Relaxed structures: P63/mmc GaSe(0001) on P61 In2Se3(10-10)

12 cells of GaSe(0001) on 1 of In2Se3(10-10), with [11-20] along [1-210]; the film is strained by −1.1% and −4.2% in the plane and +1.6% along its normal. The learned potential PET-MAD placed the film on the substrate, for up to three pairs of terminations. DFT then relaxed up to 6 Å on each side of the interface, with the rest of the substrate held and the rest of the film rigid, and the same atoms of each slab alone.

The strained slab of P63/mmc GaSe(0001) alone (72 Ga and 72 Se atoms), relaxed in r2SCAN+rVV10:
144
Lattice="7.2031 0 0 0 19.3163 0 0 0 34.56" pbc="T T F"
Se 0.924 0.753 6.724
Se 4.526 0.752 6.723
Se 2.726 3.972 6.723
Se 6.326 3.972 6.723
Se 0.924 7.191 6.724
Se 4.527 7.192 6.723
Se 2.724 10.411 6.723
Se 6.326 10.411 6.723
Se 0.925 13.63 6.724
Se 4.526 13.63 6.723
Se 2.725 16.849 6.723
Se 6.326 16.849 6.723
Ga 0.923 2.877 7.928
Ga 4.525 2.877 7.928
Ga 2.725 6.097 7.927
Ga 6.325 6.096 7.927
Ga 0.923 9.316 7.927
Ga 4.524 9.316 7.927
Ga 2.724 12.535 7.928
Ga 6.326 12.535 7.928
Ga 0.924 15.754 7.928
Ga 4.525 15.754 7.928
Ga 2.724 18.974 7.927
Ga 6.326 18.974 7.927
Ga 0.926 2.874 10.362
Ga 4.526 2.874 10.361
Ga 2.726 6.092 10.362
Ga 6.328 6.093 10.361
Ga 0.925 9.313 10.361
Ga 4.526 9.313 10.361
Ga 2.725 12.533 10.362
Ga 6.327 12.532 10.361
Ga 0.925 15.751 10.362
Ga 4.527 15.751 10.362
Ga 2.726 18.971 10.362
Ga 6.328 18.971 10.362
Se 0.924 0.75 11.563
Se 4.526 0.75 11.563
Se 2.725 3.969 11.563
Se 6.327 3.969 11.563
Se 0.924 7.188 11.563
Se 4.526 7.188 11.563
Se 2.725 10.408 11.563
Se 6.327 10.408 11.563
Se 0.924 13.627 11.563
Se 4.526 13.627 11.563
Se 2.725 16.847 11.563
Se 6.327 16.847 11.563
Se 0.928 2.855 14.874
Se 4.53 2.855 14.874
Se 2.729 6.074 14.874
Se 6.331 6.074 14.874
Se 0.928 9.294 14.874
Se 4.53 9.294 14.874
Se 2.729 12.513 14.874
Se 6.331 12.513 14.874
Se 0.928 15.732 14.874
Se 4.53 15.732 14.874
Se 2.729 18.952 14.874
Se 6.331 18.952 14.874
Ga 0.929 0.732 16.08
Ga 4.531 0.732 16.08
Ga 2.73 3.951 16.08
Ga 6.332 3.951 16.08
Ga 0.929 7.17 16.08
Ga 4.531 7.17 16.08
Ga 2.73 10.39 16.08
Ga 6.332 10.39 16.08
Ga 0.929 13.609 16.08
Ga 4.531 13.609 16.08
Ga 2.73 16.829 16.08
Ga 6.332 16.829 16.08
Ga 0.938 0.735 18.52
Ga 4.539 0.735 18.52
Ga 2.739 3.954 18.52
Ga 6.34 3.954 18.52
Ga 0.938 7.174 18.52
Ga 4.539 7.174 18.52
Ga 2.739 10.393 18.52
Ga 6.34 10.393 18.52
Ga 0.938 13.612 18.52
Ga 4.539 13.612 18.52
Ga 2.739 16.832 18.52
Ga 6.34 16.832 18.52
Se 0.938 2.859 19.724
Se 4.539 2.859 19.724
Se 2.738 6.078 19.724
Se 6.34 6.078 19.724
Se 0.938 9.298 19.724
Se 4.539 9.298 19.724
Se 2.738 12.517 19.724
Se 6.34 12.517 19.724
Se 0.938 15.736 19.724
Se 4.539 15.736 19.724
Se 2.738 18.956 19.724
Se 6.34 18.956 19.724
Se 0.923 0.737 22.998
Se 4.524 0.737 22.998
Se 2.724 3.957 22.998
Se 6.325 3.957 22.998
Se 0.923 7.176 22.998
Se 4.524 7.176 22.998
Se 2.724 10.395 22.998
Se 6.325 10.395 22.998
Se 0.923 13.615 22.998
Se 4.524 13.615 22.998
Se 2.724 16.834 22.998
Se 6.325 16.834 22.998
Ga 0.924 2.862 24.199
Ga 4.525 2.862 24.199
Ga 2.725 6.081 24.199
Ga 6.326 6.081 24.199
Ga 0.924 9.3 24.199
Ga 4.525 9.3 24.199
Ga 2.725 12.52 24.199
Ga 6.326 12.52 24.199
Ga 0.924 15.739 24.199
Ga 4.525 15.739 24.199
Ga 2.725 18.959 24.199
Ga 6.326 18.959 24.199
Ga 0.921 2.863 26.633
Ga 4.522 2.863 26.633
Ga 2.721 6.082 26.633
Ga 6.323 6.082 26.633
Ga 0.921 9.302 26.633
Ga 4.522 9.302 26.633
Ga 2.721 12.521 26.633
Ga 6.323 12.521 26.633
Ga 0.921 15.741 26.633
Ga 4.522 15.741 26.633
Ga 2.721 18.96 26.633
Ga 6.323 18.96 26.633
Se 0.922 0.739 27.837
Se 4.523 0.739 27.837
Se 2.722 3.958 27.837
Se 6.324 3.958 27.837
Se 0.922 7.177 27.837
Se 4.523 7.177 27.837
Se 2.722 10.397 27.837
Se 6.324 10.397 27.837
Se 0.922 13.616 27.837
Se 4.523 13.616 27.837
Se 2.722 16.836 27.837
Se 6.324 16.836 27.837

The interface (72 Ga, 48 In and 144 Se atoms), relaxed in r2SCAN+rVV10:
264
Lattice="7.2031 0 0 0 19.3163 0 0 0 64" pbc="T T F"
Se 1.992 7.139 7.266
Se 1.872 12.246 7.418
Se 4.863 9.611 7.589
In 4.394 7.189 8.14
In 2.194 9.88 8.138
Se 1.607 3.582 9.365
Se 5.685 5.518 9.425
Se 6.052 0.214 9.526
Se 1.3 16.096 9.521
In 0.967 6.34 9.6
Se 5.806 12.927 9.589
In 1.224 13.556 9.582
In 6.468 2.644 9.922
In 5.927 10.398 9.885
Se 0.909 9.1 10.248
Se 2.375 19.102 11.557
Se 2.63 6.308 11.673
In 4.848 0.385 11.802
In 2.626 3.654 11.781
Se 4.257 10.029 11.763
Se 4.916 15.878 11.765
In 4.637 13.115 11.946
In 2.253 16.042 11.882
Se 5.124 3.087 12.131
Se 2.059 13.185 12.053
Se 5.843 6.829 13.4
Se 1.269 9.607 13.584
Se 1.067 2.896 13.689
In 1.193 6.973 13.759
In 5.827 9.669 13.784
In 1.377 0.011 13.924
In 6.01 16.631 13.95
Se 6.136 12.555 14.019
Se 5.934 19.265 14.125
Se 1.36 16.488 14.308
Se 5.115 3.61 15.568
In 4.775 6.45 15.746
Se 2.201 12.826 15.739
In 2.55 3.23 15.816
In 2.314 10.192 15.892
Se 2.874 0.391 16.022
Se 2.191 6.116 15.966
In 4.723 13.412 15.988
Se 4.534 16.046 16.009
Se 4.726 9.335 16.132
Se 6.079 18.993 17.815
Se 6.271 6.388 17.937
Se 0.728 10.049 17.924
In 6.081 3.753 17.958
Se 1.41 15.774 17.98
In 1.287 0.534 18.054
In 1.052 12.889 18.13
Se 1.401 3.168 18.207
In 6.03 16.108 18.2
Se 5.689 13.268 18.378
Se 2.241 6.829 19.638
Se 4.87 9.607 19.822
Se 4.669 2.896 19.927
In 4.794 6.973 19.997
In 2.225 9.669 20.022
In 4.978 0.011 20.162
In 2.409 16.631 20.188
Se 2.534 12.555 20.257
Se 2.333 19.265 20.363
Se 4.962 16.488 20.546
Se 1.514 3.61 21.806
In 1.173 6.45 21.984
Se 5.802 12.826 21.977
In 6.151 3.23 22.054
In 5.916 10.192 22.13
Se 5.793 6.116 22.204
In 1.122 13.412 22.226
Se 0.932 16.046 22.247
Se 6.476 0.391 22.26
Se 1.124 9.335 22.37
Se 2.478 18.993 24.053
In 2.48 3.753 24.196
Se 2.67 6.388 24.175
Se 4.329 10.049 24.162
Se 5.012 15.774 24.218
In 4.889 0.534 24.292
Se 5.002 3.168 24.445
In 4.654 12.889 24.368
In 2.428 16.108 24.438
Se 2.088 13.268 24.616
Se 5.843 6.829 25.876
Se 1.269 9.607 26.06
Se 1.067 2.896 26.165
In 1.193 6.973 26.235
In 5.827 9.669 26.26
In 1.377 0.011 26.4
In 6.01 16.631 26.426
Se 6.136 12.555 26.495
Se 5.934 19.265 26.601
Se 1.36 16.488 26.784
Se 5.157 3.562 28.069
Se 2.04 12.759 28.068
In 2.575 3.454 28.231
In 4.933 6.436 28.316
Se 2.988 0.385 28.395
Se 2.269 6.22 28.434
In 2.32 10.063 28.409
In 4.558 13.272 28.387
Se 4.527 15.927 28.464
Se 4.808 9.443 28.625
Se 6.36 18.632 29.843
In 1.275 0.69 30.244
In 0.788 12.376 30.351
In 5.984 3.876 30.525
In 6.178 15.863 30.504
Se 1.397 3.231 30.589
Se 5.838 6.405 30.711
Se 1.27 9.957 30.774
Se 5.555 13.161 30.817
Se 1.494 15.117 30.908
In 4.951 0.089 31.861
In 2.629 16.739 32.429
Se 5.33 2.456 32.607
Se 2.326 19.255 32.554
Se 5.16 16.746 32.765
Se 2.762 4.052 35.601
Se 6.369 4.073 35.629
Se 0.963 7.272 35.617
Se 4.566 7.272 35.615
Se 2.766 10.49 35.615
Se 6.367 10.483 35.615
Se 0.965 13.706 35.627
Se 4.572 13.707 35.61
Se 4.562 0.811 35.653
Se 0.928 0.856 35.661
Se 2.751 16.908 35.675
Se 6.423 16.945 35.759
Ga 0.965 2.998 36.838
Ga 4.563 2.98 36.813
Ga 2.766 6.176 36.816
Ga 6.365 6.192 36.833
Ga 0.967 9.391 36.821
Ga 4.564 9.388 36.821
Ga 2.773 12.603 36.824
Ga 6.364 12.593 36.823
Ga 4.589 15.805 36.84
Ga 2.737 19.091 36.838
Ga 0.981 15.78 36.9
Ga 6.362 19.093 36.899
Ga 0.965 2.967 39.263
Ga 4.566 2.962 39.252
Ga 2.765 6.177 39.252
Ga 6.367 6.182 39.26
Ga 0.965 9.393 39.256
Ga 4.566 9.393 39.256
Ga 2.766 12.611 39.26
Ga 6.366 12.611 39.26
Ga 0.974 15.825 39.3
Ga 4.561 15.83 39.27
Ga 2.762 19.052 39.269
Ga 6.365 19.063 39.295
Se 0.965 0.831 40.468
Se 4.566 0.831 40.468
Se 2.765 4.051 40.468
Se 6.367 4.051 40.468
Se 0.965 7.27 40.468
Se 4.566 7.27 40.468
Se 2.765 10.489 40.468
Se 6.367 10.489 40.468
Se 0.965 13.709 40.468
Se 4.566 13.709 40.468
Se 2.765 16.928 40.468
Se 6.367 16.928 40.468
Se 0.969 2.936 43.779
Se 4.57 2.936 43.779
Se 2.769 6.156 43.779
Se 6.371 6.156 43.779
Se 0.969 9.375 43.779
Se 4.57 9.375 43.779
Se 2.769 12.595 43.779
Se 6.371 12.595 43.779
Se 0.969 15.814 43.779
Se 4.57 15.814 43.779
Se 2.769 19.033 43.779
Se 6.371 19.033 43.779
Ga 0.97 0.813 44.986
Ga 4.571 0.813 44.986
Ga 2.77 4.033 44.986
Ga 6.372 4.033 44.986
Ga 0.97 7.252 44.986
Ga 4.571 7.252 44.986
Ga 2.77 10.471 44.986
Ga 6.372 10.471 44.986
Ga 0.97 13.691 44.986
Ga 4.571 13.691 44.986
Ga 2.77 16.91 44.986
Ga 6.372 16.91 44.986
Ga 0.978 0.816 47.425
Ga 4.58 0.816 47.425
Ga 2.779 4.036 47.425
Ga 6.38 4.036 47.425
Ga 0.978 7.255 47.425
Ga 4.58 7.255 47.425
Ga 2.779 10.475 47.425
Ga 6.38 10.475 47.425
Ga 0.978 13.694 47.425
Ga 4.58 13.694 47.425
Ga 2.779 16.913 47.425
Ga 6.38 16.913 47.425
Se 0.978 2.94 48.63
Se 4.579 2.94 48.63
Se 2.779 6.16 48.63
Se 6.38 6.16 48.63
Se 0.978 9.379 48.63
Se 4.579 9.379 48.63
Se 2.779 12.598 48.63
Se 6.38 12.598 48.63
Se 0.978 15.818 48.63
Se 4.579 15.818 48.63
Se 2.779 19.037 48.63
Se 6.38 19.037 48.63
Se 0.963 0.819 51.903
Se 4.565 0.819 51.903
Se 2.764 4.038 51.903
Se 6.365 4.038 51.903
Se 0.963 7.257 51.903
Se 4.565 7.257 51.903
Se 2.764 10.477 51.903
Se 6.365 10.477 51.903
Se 0.963 13.696 51.903
Se 4.565 13.696 51.903
Se 2.764 16.916 51.903
Se 6.365 16.916 51.903
Ga 0.964 2.943 53.104
Ga 4.566 2.943 53.104
Ga 2.765 6.162 53.104
Ga 6.366 6.162 53.104
Ga 0.964 9.382 53.104
Ga 4.566 9.382 53.104
Ga 2.765 12.601 53.104
Ga 6.366 12.601 53.104
Ga 0.964 15.821 53.104
Ga 4.566 15.821 53.104
Ga 2.765 19.04 53.104
Ga 6.366 19.04 53.104
Ga 0.961 2.945 55.539
Ga 4.562 2.945 55.539
Ga 2.761 6.164 55.539
Ga 6.363 6.164 55.539
Ga 0.961 9.383 55.539
Ga 4.562 9.383 55.539
Ga 2.761 12.603 55.539
Ga 6.363 12.603 55.539
Ga 0.961 15.822 55.539
Ga 4.562 15.822 55.539
Ga 2.761 19.042 55.539
Ga 6.363 19.042 55.539
Se 0.962 0.82 56.742
Se 4.563 0.82 56.742
Se 2.763 4.04 56.742
Se 6.364 4.04 56.742
Se 0.962 7.259 56.742
Se 4.563 7.259 56.742
Se 2.763 10.478 56.742
Se 6.364 10.478 56.742
Se 0.962 13.698 56.742
Se 4.563 13.698 56.742
Se 2.763 16.917 56.742
Se 6.364 16.917 56.742
